Relaxed structures from a DFT study of an interstitial O2 molecule in amorphous In-Ga-Zn oxide (In:Ga:Zn = 2:1:1)

They can include metastable forms and reference structures, such as a clean host or a free molecule. Learned potentials proposed many of the starting structures, and made any amorphous part.

A periodic cell (Ga18In36O101Zn18, net moment 2 μB), relaxed in r2SCAN:
173
Lattice="12.996 0 0 0 12.996 0 0 0 12.996" pbc="T T T"
In 0.87 6.669 0.01
O 3.243 1.041 0.068
O 10.328 2.434 0.069
O 5.535 2.563 0.053
O 2.997 6.232 0.139
O 5.33 8.432 0.117
Zn 4.136 11.633 0.162
O 11.722 10.493 0.284
O 10.773 12.728 0.265
In 10.483 6.504 0.409
In 7.365 8.635 0.466
O 8.236 12.754 0.597
In 12.043 3.593 0.932
O 5.488 12.848 0.86
In 4.831 6.709 1.132
Ga 9.648 0.899 1.231
Zn 8.661 3.929 1.244
O 9.002 7.681 1.216
O 1.135 10.365 1.246
Zn 5.816 3.961 1.399
Zn 2.526 4.428 1.385
O 0.608 5.024 1.507
Ga 2.566 9.027 1.479
O 8.151 2.101 1.574
O 10.399 4.768 1.754
O 1.051 0.351 1.892
In 4.218 1.26 1.915
O 1.16 7.797 1.884
O 7.092 10.173 1.898
O 3.73 10.645 1.877
Zn 6.945 12.05 1.912
O 11.543 7.374 2.103
O 6.478 7.509 2.341
O 4.21 5.18 2.442
O 3.813 8.073 2.507
O 2.741 2.867 2.567
O 7.311 4.545 2.574
In 12.815 9.399 2.655
O 10.865 10.154 2.726
In 2.107 11.767 2.733
O 12.132 2.462 2.756
In 5.366 9.463 2.781
O 5.447 2.573 2.938
In 9.821 8.343 2.949
O 9.961 0.454 3.032
In 0.154 6.353 3.187
In 1.084 1.888 3.397
Ga 7.165 6.184 3.379
In 7.388 2.083 3.523
O 6.801 0.016 3.577
Ga 10.137 4.961 3.557
O 3.285 0.339 3.669
Zn 4.117 3.679 3.788
Zn 10.21 11.595 3.787
Ga 10.807 1.864 3.862
O 8.965 6.343 3.941
Zn 3.668 6.561 3.899
O 0.96 10.654 3.967
O 9.544 3.277 4.13
O 11.715 5.317 4.373
O 1.836 6.085 4.407
O 12.883 8.141 4.508
O 5.882 10.144 4.699
O 9.622 8.802 4.913
O 6.235 6.509 4.954
Ga 6.795 11.797 4.957
O 0.862 3.169 5.097
O 8.635 11.592 5.245
O 0.984 0.596 5.266
O 3.617 7.914 5.306
O 4.122 4.59 5.427
O 11.438 11.344 5.379
Ga 2.888 0.469 5.508
O 7.291 2.552 5.546
O 10.935 1.431 5.631
Zn 8.87 7.028 5.841
In 11.546 9.119 5.789
In 0.512 11.572 5.805
In 2.034 4.619 5.92
In 1.614 7.86 5.9
In 5.49 8.41 5.932
O 2.742 11.706 6.058
Ga 11.783 5.584 6.203
Zn 12.778 2.067 6.269
In 9.233 3.238 6.303
Zn 8.829 10.006 6.317
Zn 10.268 12.697 6.282
In 6.006 5.038 6.439
O 5.793 12.507 6.352
O 10.726 7.029 6.583
O 7.558 8.495 6.599
O 0.463 6.076 6.722
O 3.749 1.553 6.755
In 5.912 1.593 6.771
O 8.197 5.122 6.823
O 0.572 9.554 6.774
O 11.175 4.055 6.959
In 4.256 11.448 7.408
O 10.43 9.638 7.508
O 4.651 9.38 7.664
O 5.539 3.534 7.823
O 5.812 6.729 7.889
O 2.243 4.421 7.962
O 2.252 7.508 8.005
O 12.748 11.94 8.039
O 9.546 12.374 7.975
O 12.652 1.935 8.17
O 9.54 2.542 8.193
Zn 10.523 7.849 8.333
Ga 7.21 7.896 8.296
O 7.091 1.351 8.491
In 3.573 3.012 8.601
In 1.1 10.37 8.643
Ga 11.292 3.164 8.713
Zn 8.57 5.216 8.763
In 0.996 5.991 8.787
Ga 3.594 8.395 8.833
O 2.407 12.153 8.811
O 8.791 7.177 9.001
In 10.927 11.149 8.984
In 0.862 0.56 9.147
In 8.994 0.884 9.337
O 5.121 11.714 9.275
O 12.078 7.132 9.45
O 7.352 9.214 9.511
Zn 5.928 0.363 9.645
Zn 6.643 3.035 9.6
O 12.539 4.436 9.592
Zn 5.32 5.867 9.558
O 2.645 9.639 9.871
O 4.94 1.956 10.019
O 2.118 2.182 10.037
O 9.942 4.642 9.993
O 7.014 4.928 10.055
O 10.238 9.453 10.185
O 4.135 4.545 10.273
O 4.363 7.519 10.319
O 12.778 10.09 10.263
O 10.819 2.295 10.397
Zn 3.397 11.485 10.373
O 10.22 12.519 10.54
Ga 11.34 5.708 10.559
In 6.536 10.706 10.58
Ga 8.755 8.36 10.664
Ga 11.767 8.515 10.777
O 1.456 5.797 10.887
O 8.05 2.231 11.033
In 0.839 3.581 11.027
O 7.267 12.635 10.982
O 0.226 0.001 11.08
Ga 9.534 3.323 11.396
O 10.374 7.233 11.43
Ga 3.168 5.415 11.518
O 4.773 10.52 11.617
In 11.497 0.925 11.742
In 3.914 2.455 11.714
O 7.574 7.359 11.694
Ga 4.208 8.742 11.72
Ga 7.293 5.566 11.809
O 8.115 9.947 11.924
In 1.091 10.072 12.014
O 2.408 11.706 12.094
In 9.221 11.662 12.13
O 12.882 8.298 12.225
O 11.987 5.273 12.324
O 2.523 3.815 12.412
O 8.816 4.741 12.491
In 6.94 1.124 12.632
O 0.091 2.331 12.559
O 2.623 8.766 12.62
In 1.315 0.465 12.825
O 5.856 5.325 12.915
O 10.716 9.913 12.911

A periodic cell (Ga18In36O101Zn18, net moment 2 μB), relaxed in HSE06:
173
Lattice="12.996 0 0 0 12.996 0 0 0 12.996" pbc="T T T"
O 5.548 2.58 0.012
In 0.861 6.662 0.034
O 3.218 1.1 0.063
O 10.324 2.448 0.062
O 2.987 6.264 0.111
O 5.347 8.403 0.093
O 11.717 10.512 0.241
Zn 4.132 11.6 0.16
O 10.712 12.746 0.23
In 10.483 6.515 0.419
In 7.372 8.634 0.461
O 8.194 12.791 0.596
In 12.034 3.604 0.929
O 5.438 12.868 0.855
In 4.827 6.705 1.124
Ga 9.63 0.91 1.23
O 9.019 7.711 1.226
Zn 8.66 3.943 1.269
O 1.132 10.358 1.255
Zn 5.816 3.959 1.384
Zn 2.512 4.414 1.389
O 0.604 5.035 1.516
Ga 2.567 9.026 1.479
O 8.172 2.116 1.624
O 10.4 4.779 1.759
O 1.075 0.356 1.888
In 4.173 1.26 1.916
O 1.164 7.803 1.901
O 7.043 10.18 1.852
O 3.723 10.633 1.884
Zn 6.898 12.057 1.891
O 11.552 7.352 2.112
O 6.471 7.507 2.339
O 4.179 5.182 2.419
O 3.821 8.07 2.493
O 2.725 2.856 2.586
O 7.289 4.561 2.572
In 12.847 9.402 2.686
O 10.905 10.133 2.736
In 2.111 11.768 2.722
O 12.139 2.473 2.751
In 5.366 9.451 2.774
O 5.434 2.56 2.91
O 9.998 0.451 3.014
In 9.859 8.334 2.955
In 0.161 6.36 3.2
In 1.071 1.885 3.403
Ga 7.163 6.192 3.383
In 7.35 2.046 3.521
Ga 10.153 4.973 3.563
O 6.797 12.988 3.575
O 3.299 0.312 3.666
Zn 4.127 3.69 3.774
Zn 10.252 11.595 3.775
Ga 10.808 1.873 3.854
O 8.963 6.339 3.942
Zn 3.645 6.577 3.891
O 0.992 10.661 3.969
O 9.576 3.298 4.154
O 11.723 5.344 4.383
O 1.829 6.084 4.423
O 12.901 8.152 4.53
O 5.894 10.126 4.681
O 9.655 8.786 4.908
O 6.23 6.509 4.96
Ga 6.809 11.781 4.954
O 0.886 3.147 5.109
O 8.647 11.575 5.228
O 1.007 0.576 5.259
O 3.612 7.925 5.306
O 4.122 4.59 5.424
O 11.47 11.332 5.379
Ga 2.907 0.459 5.504
O 7.319 2.49 5.534
O 10.966 1.412 5.607
Zn 8.884 7.026 5.842
In 11.559 9.122 5.801
In 0.539 11.559 5.801
In 2.038 4.611 5.916
In 1.621 7.854 5.925
In 5.492 8.407 5.916
O 2.758 11.713 6.093
Ga 11.788 5.591 6.214
Zn 12.782 2.047 6.267
In 9.222 3.264 6.294
Zn 8.839 9.988 6.295
Zn 10.288 12.689 6.27
O 5.816 12.49 6.354
In 5.984 5.061 6.457
O 10.734 7.032 6.601
O 7.556 8.488 6.594
O 3.782 1.545 6.736
O 0.469 6.066 6.733
In 5.931 1.581 6.775
O 8.176 5.111 6.829
O 0.594 9.565 6.791
O 11.168 4.067 6.961
In 4.287 11.43 7.4
O 10.434 9.644 7.497
O 4.665 9.37 7.647
O 5.539 3.527 7.809
O 2.248 4.403 7.948
O 5.821 6.729 7.9
O 2.271 7.471 8
O 9.551 12.394 7.962
O 12.714 11.932 8.076
O 12.652 1.932 8.173
O 9.539 2.562 8.169
Ga 7.214 7.904 8.293
Zn 10.53 7.86 8.35
O 7.094 1.343 8.498
In 3.578 3.008 8.594
Ga 11.293 3.163 8.706
In 1.084 10.398 8.661
Zn 8.571 5.224 8.778
In 1.005 5.967 8.784
Ga 3.593 8.395 8.814
O 2.367 12.173 8.834
O 8.789 7.185 9.002
In 10.893 11.151 8.976
In 0.841 0.566 9.167
In 9.018 0.911 9.305
O 5.11 11.713 9.27
O 12.088 7.115 9.465
O 7.358 9.217 9.513
Zn 5.93 0.359 9.648
Zn 6.63 3.03 9.608
O 12.53 4.417 9.607
Zn 5.319 5.873 9.575
O 2.651 9.646 9.826
O 4.925 1.953 10.013
O 2.114 2.197 10.03
O 9.941 4.642 10.018
O 7.01 4.928 10.066
O 10.273 9.429 10.162
O 4.124 4.548 10.275
O 4.362 7.532 10.304
O 12.817 10.072 10.304
O 10.775 2.266 10.375
Zn 3.381 11.48 10.367
O 10.183 12.512 10.524
Ga 11.345 5.7 10.576
In 6.519 10.689 10.573
Ga 8.772 8.368 10.665
Ga 11.799 8.5 10.781
O 1.443 5.772 10.872
O 8.04 2.211 11.029
In 0.846 3.576 11.025
O 7.212 12.611 11.016
O 0.21 0.039 11.101
Ga 9.514 3.314 11.401
O 10.389 7.239 11.444
Ga 3.148 5.415 11.513
O 4.768 10.504 11.606
In 11.473 0.935 11.74
In 3.914 2.477 11.703
O 7.606 7.36 11.704
Ga 4.212 8.728 11.717
Ga 7.295 5.572 11.816
O 8.128 9.955 11.915
In 1.1 10.071 12.035
O 2.4 11.719 12.102
In 9.154 11.713 12.111
O 12.895 8.287 12.245
O 11.981 5.287 12.346
O 2.524 3.825 12.415
O 8.794 4.724 12.5
In 6.906 1.121 12.615
O 0.074 2.352 12.554
O 2.638 8.796 12.623
In 1.314 0.488 12.822
O 5.854 5.337 12.913
O 10.711 9.927 12.983

A periodic cell (Ga18In36O101Zn18, charge -1, net moment 1 μB), relaxed in r2SCAN:
173
Lattice="12.996 0 0 0 12.996 0 0 0 12.996" pbc="T T T"
In 0.893 6.598 0.002
O 3.261 0.96 0.088
O 5.554 2.513 0.056
O 10.332 2.488 0.062
O 3.024 6.205 0.127
O 5.383 8.426 0.138
Zn 4.16 11.625 0.15
In 10.483 6.471 0.405
In 7.413 8.63 0.449
O 10.924 12.844 0.412
O 8.333 12.708 0.549
O 5.559 12.823 0.826
In 12.063 3.577 0.931
In 4.852 6.692 1.128
Ga 9.666 0.93 1.238
Zn 8.693 3.92 1.243
O 8.997 7.625 1.228
O 1.253 10.349 1.297
Zn 5.85 3.93 1.383
Zn 2.56 4.392 1.392
O 8.146 2.086 1.54
O 0.636 4.987 1.52
Ga 2.604 9.001 1.471
O 10.427 4.759 1.774
O 1.168 7.777 1.835
O 1.104 0.322 1.91
In 4.285 1.221 1.911
O 7.186 10.139 1.917
O 3.821 10.645 1.878
Zn 7.016 12.015 1.86
O 11.557 7.391 2.064
O 6.49 7.495 2.341
O 4.231 5.158 2.436
O 3.838 8.056 2.51
O 2.784 2.83 2.575
O 7.336 4.548 2.552
In 12.818 9.447 2.583
O 10.849 10.204 2.59
O 12.139 2.429 2.749
In 5.416 9.446 2.757
In 2.176 11.736 2.757
O 5.495 2.553 2.943
In 9.843 8.38 2.906
O 9.887 0.495 3.071
In 0.16 6.378 3.168
In 1.099 1.879 3.381
Ga 7.194 6.179 3.372
In 7.435 2.013 3.512
O 6.806 12.966 3.532
Ga 10.153 4.966 3.574
O 3.373 0.297 3.666
Zn 4.159 3.655 3.788
Zn 10.228 11.608 3.75
Ga 10.821 1.865 3.881
Zn 3.69 6.536 3.903
O 8.982 6.347 3.952
O 0.933 10.687 3.961
O 9.57 3.283 4.146
O 11.729 5.35 4.382
O 1.84 6.097 4.395
O 12.894 8.17 4.456
O 5.904 10.127 4.685
O 6.259 6.513 4.948
O 9.653 8.83 4.868
Ga 6.805 11.786 4.94
O 0.858 3.186 5.069
O 1.033 0.617 5.241
O 3.631 7.893 5.307
O 11.439 11.372 5.331
O 8.643 11.614 5.253
O 4.13 4.614 5.404
Ga 2.935 0.462 5.487
O 7.34 2.488 5.527
O 10.967 1.424 5.644
Zn 8.894 7.056 5.831
In 11.575 9.131 5.762
In 0.512 11.604 5.79
In 2.033 4.625 5.903
In 1.624 7.858 5.885
In 5.503 8.406 5.925
O 2.758 11.702 6.04
Ga 11.778 5.603 6.218
Zn 12.809 2.074 6.26
In 9.243 3.212 6.325
Zn 8.859 10.017 6.294
O 5.798 12.508 6.324
Zn 10.288 12.685 6.311
In 6.018 5.06 6.439
O 10.731 7.061 6.594
O 7.582 8.512 6.594
O 3.772 1.566 6.729
O 0.468 6.088 6.716
O 0.596 9.556 6.731
In 5.929 1.596 6.757
O 8.204 5.096 6.822
O 11.172 4.069 6.97
O 10.465 9.696 7.449
In 4.271 11.446 7.395
O 4.64 9.377 7.64
O 5.555 3.543 7.796
O 2.24 4.426 7.943
O 5.826 6.752 7.869
O 2.253 7.516 8.014
O 12.804 11.97 7.973
O 9.618 12.4 8.038
O 12.694 1.946 8.159
O 9.564 2.499 8.209
Ga 7.22 7.926 8.296
Zn 10.53 7.921 8.351
O 7.108 1.368 8.474
In 3.597 3.055 8.603
In 1.134 10.372 8.587
Ga 11.307 3.138 8.713
Zn 8.595 5.22 8.757
In 0.988 5.997 8.795
Ga 3.604 8.401 8.835
O 2.457 12.148 8.795
O 8.784 7.172 8.981
In 10.983 11.144 9.023
In 0.908 0.559 9.12
O 5.166 11.681 9.25
In 8.981 0.852 9.425
O 12.082 7.106 9.442
Zn 5.882 0.376 9.572
Zn 6.668 3.04 9.59
O 12.545 4.405 9.597
Zn 5.354 5.907 9.559
O 7.331 9.21 9.55
O 2.646 9.646 9.873
O 4.948 1.982 10
O 2.157 2.174 10.025
O 9.955 4.649 10.008
O 7.03 4.934 10.046
O 10.229 9.35 10.028
O 12.749 10.073 10.113
O 4.169 4.57 10.232
O 4.425 7.56 10.301
O 10.827 2.268 10.401
Zn 3.459 11.467 10.357
Ga 11.367 5.714 10.552
In 6.668 10.784 10.621
Ga 8.764 8.343 10.657
O 10.225 12.45 10.653
Ga 11.76 8.544 10.81
O 1.494 5.698 10.877
O 7.234 12.75 10.894
O 0.259 0.026 11.047
O 8.069 2.275 11.036
In 0.861 3.544 11.021
Ga 9.567 3.339 11.401
Ga 3.207 5.352 11.528
O 10.396 7.245 11.451
O 4.87 10.535 11.613
In 11.519 0.911 11.749
In 3.927 2.364 11.724
O 7.58 7.349 11.686
Ga 4.304 8.761 11.717
Ga 7.305 5.555 11.805
O 8.232 9.948 11.944
In 1.159 10.006 11.926
O 0.091 8.174 12.02
O 2.439 11.674 12.057
O 12 5.257 12.327
O 2.58 3.76 12.424
In 9.584 11.471 12.403
O 8.837 4.767 12.503
O 11.193 10.005 12.461
In 6.998 1.087 12.598
O 0.123 2.311 12.57
O 2.728 8.784 12.621
In 1.313 0.387 12.84
O 12.249 10.714 12.818
O 5.861 5.301 12.899

A periodic cell (Ga18In36O101Zn18, charge -1, net moment 1 μB), relaxed in HSE06:
173
Lattice="12.996 0 0 0 12.996 0 0 0 12.996" pbc="T T T"
In 0.886 6.61 0.021
O 3.256 1.039 0.07
O 10.333 2.495 0.061
O 3.015 6.255 0.089
O 5.383 8.394 0.107
Zn 4.161 11.584 0.152
In 10.483 6.488 0.413
In 7.406 8.624 0.442
O 10.878 12.851 0.374
O 8.306 12.724 0.542
O 5.514 12.842 0.823
In 12.056 3.593 0.928
In 4.844 6.685 1.119
Ga 9.656 0.929 1.241
O 9.018 7.673 1.23
Zn 8.7 3.92 1.261
O 1.247 10.346 1.32
Zn 5.864 3.917 1.354
Zn 2.54 4.378 1.39
O 0.631 5.005 1.522
Ga 2.604 9.004 1.472
O 8.168 2.089 1.587
O 10.426 4.771 1.777
Zn 6.977 12.023 1.842
O 1.144 0.337 1.901
In 4.235 1.214 1.912
O 1.169 7.785 1.856
O 7.128 10.145 1.871
O 3.812 10.636 1.89
O 11.562 7.369 2.078
O 6.482 7.487 2.334
O 4.189 5.165 2.413
O 7.319 4.557 2.547
O 3.843 8.055 2.495
O 2.767 2.82 2.588
In 12.847 9.45 2.625
O 10.892 10.184 2.621
O 12.147 2.443 2.747
In 5.41 9.436 2.754
In 2.174 11.738 2.753
O 5.478 2.542 2.899
In 9.88 8.375 2.911
O 9.933 0.484 3.058
In 0.164 6.385 3.18
In 1.089 1.879 3.388
Ga 7.191 6.181 3.371
In 7.392 1.984 3.508
O 6.81 12.944 3.534
Ga 10.166 4.974 3.578
O 3.388 0.27 3.666
Zn 4.166 3.67 3.763
Zn 10.271 11.61 3.755
Ga 10.823 1.873 3.875
O 8.979 6.343 3.949
Zn 3.661 6.553 3.889
O 0.96 10.698 3.975
O 9.6 3.3 4.172
O 11.735 5.369 4.388
O 1.829 6.099 4.415
O 12.91 8.18 4.48
O 5.916 10.108 4.67
O 9.683 8.818 4.867
Ga 6.816 11.768 4.942
O 6.263 6.51 4.954
O 0.884 3.167 5.082
O 1.054 0.598 5.232
O 8.651 11.597 5.249
O 3.627 7.904 5.303
O 11.468 11.356 5.346
O 4.133 4.609 5.395
Ga 2.95 0.451 5.484
O 7.356 2.44 5.513
O 11.001 1.403 5.622
Zn 8.908 7.068 5.82
In 11.589 9.133 5.776
In 0.535 11.594 5.803
In 2.042 4.619 5.899
In 1.632 7.851 5.91
In 5.505 8.4 5.909
O 2.771 11.708 6.076
Ga 11.781 5.603 6.225
Zn 12.818 2.05 6.256
In 9.233 3.23 6.323
Zn 8.877 10.005 6.291
O 5.813 12.49 6.327
Zn 10.309 12.683 6.313
In 6.003 5.071 6.45
O 10.735 7.056 6.604
O 7.582 8.506 6.589
O 3.801 1.555 6.71
O 0.469 6.079 6.727
In 5.943 1.583 6.757
O 8.18 5.071 6.835
O 0.618 9.559 6.754
O 11.16 4.079 6.976
In 4.293 11.428 7.395
O 10.48 9.688 7.453
O 4.658 9.364 7.624
O 5.551 3.535 7.781
O 2.247 4.414 7.928
O 5.835 6.746 7.878
O 2.276 7.475 8.004
O 12.786 11.963 7.997
O 9.623 12.392 8.034
O 12.705 1.942 8.159
O 9.583 2.486 8.181
Ga 7.222 7.929 8.289
Zn 10.539 7.913 8.363
O 7.111 1.357 8.471
In 3.599 3.053 8.596
In 1.121 10.392 8.613
Ga 11.316 3.132 8.705
Zn 8.591 5.228 8.771
In 0.994 5.977 8.788
Ga 3.605 8.397 8.815
O 2.423 12.161 8.818
O 8.78 7.178 8.981
In 10.973 11.139 9.023
In 0.899 0.567 9.137
O 5.147 11.682 9.249
In 9.001 0.862 9.395
O 12.091 7.1 9.462
O 7.331 9.207 9.548
Zn 5.889 0.37 9.577
Zn 6.66 3.028 9.59
O 12.541 4.396 9.607
Zn 5.353 5.903 9.568
O 2.656 9.646 9.829
O 4.935 1.978 9.986
O 2.153 2.195 10.015
O 9.954 4.648 10.022
O 10.244 9.342 10.029
O 7.024 4.926 10.057
O 4.156 4.569 10.237
O 12.766 10.075 10.154
O 4.406 7.556 10.292
O 10.816 2.26 10.39
Zn 3.435 11.457 10.359
Ga 11.37 5.707 10.566
In 6.64 10.762 10.613
O 10.216 12.458 10.633
Ga 8.769 8.347 10.657
Ga 11.772 8.536 10.819
O 1.476 5.694 10.861
O 7.2 12.715 10.911
O 8.081 2.241 11.014
In 0.87 3.546 11.017
O 0.258 0.07 11.067
Ga 9.556 3.329 11.399
Ga 3.185 5.375 11.512
O 10.402 7.246 11.46
O 4.855 10.515 11.602
In 11.51 0.927 11.748
In 3.951 2.418 11.712
O 7.605 7.342 11.695
Ga 4.28 8.746 11.712
Ga 7.306 5.552 11.812
O 8.218 9.951 11.935
In 1.123 10.037 11.987
O 0.074 8.19 12.065
O 2.426 11.691 12.077
O 11.993 5.277 12.346
O 2.586 3.787 12.42
In 9.537 11.5 12.361
O 8.817 4.742 12.506
O 11.166 10.05 12.471
In 6.983 1.066 12.571
O 0.115 2.341 12.568
O 2.714 8.831 12.621
In 1.333 0.435 12.832
O 12.202 10.731 12.842
O 5.857 5.31 12.899
O 5.609 2.531 12.98

A periodic cell (Ga18In36O101Zn18, charge -2), relaxed in r2SCAN:
173
Lattice="12.996 0 0 0 12.996 0 0 0 12.996" pbc="T T T"
O 3.304 0.929 0.125
O 5.586 2.513 0.078
O 10.363 2.489 0.081
O 3.037 6.248 0.116
O 5.397 8.46 0.136
O 12.281 10.262 0.238
Zn 4.162 11.67 0.163
In 10.49 6.526 0.417
In 7.434 8.645 0.428
O 8.453 12.674 0.516
O 11.07 12.844 0.462
O 5.641 12.834 0.814
In 12.089 3.63 0.942
In 4.856 6.724 1.124
Ga 9.737 0.915 1.233
Zn 8.726 3.919 1.255
O 8.933 7.556 1.276
O 1.413 10.498 1.329
Zn 5.876 3.948 1.384
Zn 2.568 4.424 1.416
O 8.171 2.072 1.516
O 0.656 5.064 1.53
Ga 2.63 9.066 1.483
O 10.445 4.796 1.779
O 1.125 7.901 1.781
Zn 7.104 11.994 1.817
In 4.357 1.225 1.931
O 7.271 10.118 1.943
O 3.917 10.719 1.922
O 1.156 0.366 1.961
O 11.525 7.487 2.066
O 4.245 5.191 2.44
O 6.466 7.513 2.362
In 12.723 9.633 2.353
O 7.359 4.58 2.534
O 3.836 8.094 2.507
O 2.822 2.856 2.586
O 10.72 10.302 2.62
In 5.453 9.47 2.747
O 12.162 2.469 2.757
In 2.234 11.775 2.843
In 9.785 8.456 2.892
O 5.544 2.573 2.97
O 9.873 0.562 3.093
In 0.156 6.518 3.162
In 1.125 1.926 3.397
Ga 7.208 6.201 3.37
In 7.488 1.969 3.503
O 6.825 12.94 3.495
Ga 10.173 5.016 3.58
O 3.437 0.337 3.702
Zn 4.194 3.683 3.792
Zn 10.148 11.663 3.829
Ga 10.845 1.916 3.892
Zn 3.686 6.574 3.896
O 0.824 10.774 3.909
O 8.984 6.376 3.971
O 9.597 3.331 4.156
O 11.751 5.413 4.374
O 1.838 6.136 4.376
O 12.923 8.234 4.474
O 5.915 10.142 4.682
O 9.644 8.872 4.874
Ga 6.793 11.803 4.94
O 6.282 6.54 4.958
O 0.877 3.221 5.081
O 1.06 0.653 5.263
O 3.632 7.919 5.309
O 8.624 11.657 5.291
O 4.139 4.649 5.406
O 11.424 11.434 5.366
Ga 2.957 0.494 5.514
O 7.401 2.425 5.521
O 10.995 1.465 5.655
In 11.582 9.18 5.736
Zn 8.906 7.12 5.827
In 0.513 11.632 5.791
In 2.038 4.682 5.904
In 1.617 7.901 5.891
In 5.508 8.431 5.917
O 2.77 11.716 6.011
Ga 11.781 5.644 6.217
Zn 12.839 2.11 6.277
In 9.257 3.228 6.34
Zn 8.879 10.06 6.325
O 5.78 12.533 6.315
Zn 10.339 12.746 6.384
In 6.018 5.102 6.458
O 10.727 7.094 6.596
O 7.585 8.555 6.6
O 0.474 6.117 6.72
O 3.789 1.589 6.758
In 5.947 1.618 6.76
O 8.194 5.086 6.841
O 0.612 9.608 6.758
O 11.176 4.107 6.978
O 10.494 9.733 7.446
In 4.259 11.466 7.408
O 4.655 9.401 7.627
O 5.565 3.563 7.79
O 2.238 4.451 7.944
O 5.83 6.787 7.878
O 2.273 7.521 8.009
O 12.802 12.014 7.992
O 9.614 12.42 8.079
O 12.714 1.979 8.172
O 9.599 2.482 8.213
Ga 7.218 7.971 8.298
Zn 10.564 7.955 8.366
O 7.115 1.4 8.484
In 3.608 3.1 8.618
In 1.104 10.404 8.641
Ga 11.317 3.168 8.725
Zn 8.604 5.256 8.763
In 0.979 6.034 8.812
Ga 3.612 8.43 8.824
O 2.465 12.181 8.784
O 8.778 7.205 8.971
In 0.925 0.59 9.134
In 10.985 11.171 9.06
O 5.175 11.701 9.253
O 12.079 7.126 9.431
In 8.977 0.865 9.473
Zn 5.869 0.404 9.566
Zn 6.676 3.068 9.596
O 12.553 4.422 9.613
Zn 5.374 5.967 9.589
O 7.316 9.244 9.565
O 2.667 9.681 9.839
O 4.959 2.019 10.014
O 2.182 2.199 10.04
O 9.968 4.669 10.002
O 10.215 9.356 10.001
O 7.04 4.957 10.053
O 4.195 4.611 10.225
O 12.709 10.182 10.189
O 4.443 7.616 10.303
O 10.849 2.294 10.42
Zn 3.461 11.481 10.359
Ga 11.377 5.755 10.551
Ga 8.754 8.37 10.649
In 6.707 10.832 10.662
O 10.245 12.457 10.712
O 1.522 5.663 10.877
Ga 11.707 8.634 10.927
O 7.234 12.809 10.876
O 8.092 2.304 11.046
In 0.879 3.558 11.031
O 0.293 0.083 11.072
Ga 9.59 3.366 11.406
O 10.382 7.245 11.447
Ga 3.233 5.348 11.544
O 4.891 10.584 11.627
O 7.581 7.358 11.678
Ga 4.298 8.816 11.721
In 11.541 0.936 11.764
In 3.951 2.346 11.758
Ga 7.318 5.563 11.815
O 0.231 8.126 11.811
O 8.262 9.972 11.951
In 1.078 10.079 12.039
O 2.436 11.704 12.04
O 11.998 5.293 12.34
O 2.632 3.765 12.457
O 8.844 4.768 12.511
In 9.806 11.361 12.491
In 7.067 1.092 12.62
O 0.156 2.351 12.602
O 2.734 8.865 12.633
O 11.097 9.707 12.581
In 1.325 0.395 12.893
O 5.86 5.32 12.897
In 0.912 6.646 12.985
